Relaxed crystal structures

YbAu (Pm-3m), relaxed in r2SCAN:
{"group": "Pm-3m", "cell": {"a": 3.562}, "sites": [["Yb", "1a", 0, 0, 0], ["Au", "1b", 0.5, 0.5, 0.5]]}

BaAu (Pm-3m), relaxed in r2SCAN:
{"group": "Pm-3m", "cell": {"a": 3.988}, "sites": [["Ba", "1a", 0, 0, 0], ["Au", "1b", 0.5, 0.5, 0.5]]}

CaAu (Cmcm), relaxed in r2SCAN:
{"group": "Cmcm", "cell": {"a": 3.99, "b": 11.037, "c": 4.58}, "sites": [["Ca", "4c", 0, 0.14, 0.25], ["Au", "4c", 0, 0.4197, 0.25]]}

RaAu (Pm-3m), relaxed in r2SCAN:
{"group": "Pm-3m", "cell": {"a": 4.102}, "sites": [["Ra", "1a", 0, 0, 0], ["Au", "1b", 0.5, 0.5, 0.5]]}

MgAu (Pm-3m), relaxed in r2SCAN:
{"group": "Pm-3m", "cell": {"a": 3.271}, "sites": [["Mg", "1a", 0, 0, 0], ["Au", "1b", 0.5, 0.5, 0.5]]}

LuAu3 (I4/mmm), relaxed in r2SCAN:
{"group": "I4/mmm", "cell": {"a": 4.325, "c": 8.15}, "sites": [["Lu", "2a", 0, 0, 0], ["Au", "2b", 0, 0, 0.5], ["Au", "4d", 0, 0.5, 0.25]]}

LaAu3 (Fm-3m), relaxed in r2SCAN:
{"group": "Fm-3m", "cell": {"a": 7.102}, "sites": [["La", "4a", 0, 0, 0], ["Au", "4b", 0.5, 0.5, 0.5], ["Au", "8c", 0.25, 0.25, 0.25]]}

AcAu3 (Fm-3m), relaxed in r2SCAN:
{"group": "Fm-3m", "cell": {"a": 7.275}, "sites": [["Ac", "4a", 0, 0, 0], ["Au", "4b", 0.5, 0.5, 0.5], ["Au", "8c", 0.25, 0.25, 0.25]]}

RaAu (Cmcm), relaxed in r2SCAN:
{"group": "Cmcm", "cell": {"a": 4.619, "b": 12.545, "c": 5.023}, "sites": [["Ra", "4c", 0, 0.1352, 0.25], ["Au", "4c", 0, 0.4213, 0.25]]}

RaAu (Fm-3m), relaxed in r2SCAN:
{"group": "Fm-3m", "cell": {"a": 6.82}, "sites": [["Ra", "4a", 0, 0, 0], ["Au", "4b", 0.5, 0.5, 0.5]]}

RaAu (P63/mmc), relaxed in r2SCAN:
{"group": "P6_3/mmc", "cell": {"a": 4.904, "c": 7.69}, "sites": [["Au", "2a", 0, 0, 0], ["Ra", "2c", "1/3", "2/3", 0.25]]}

RaAu (P63/mmc), relaxed in r2SCAN:
{"group": "P6_3/mmc", "cell": {"a": 4.638, "c": 8.592}, "sites": [["Ra", "2a", 0, 0, 0], ["Au", "2c", "1/3", "2/3", 0.25]]}

BaAu (Fm-3m), relaxed in r2SCAN:
{"group": "Fm-3m", "cell": {"a": 6.653}, "sites": [["Ba", "4a", 0, 0, 0], ["Au", "4b", 0.5, 0.5, 0.5]]}
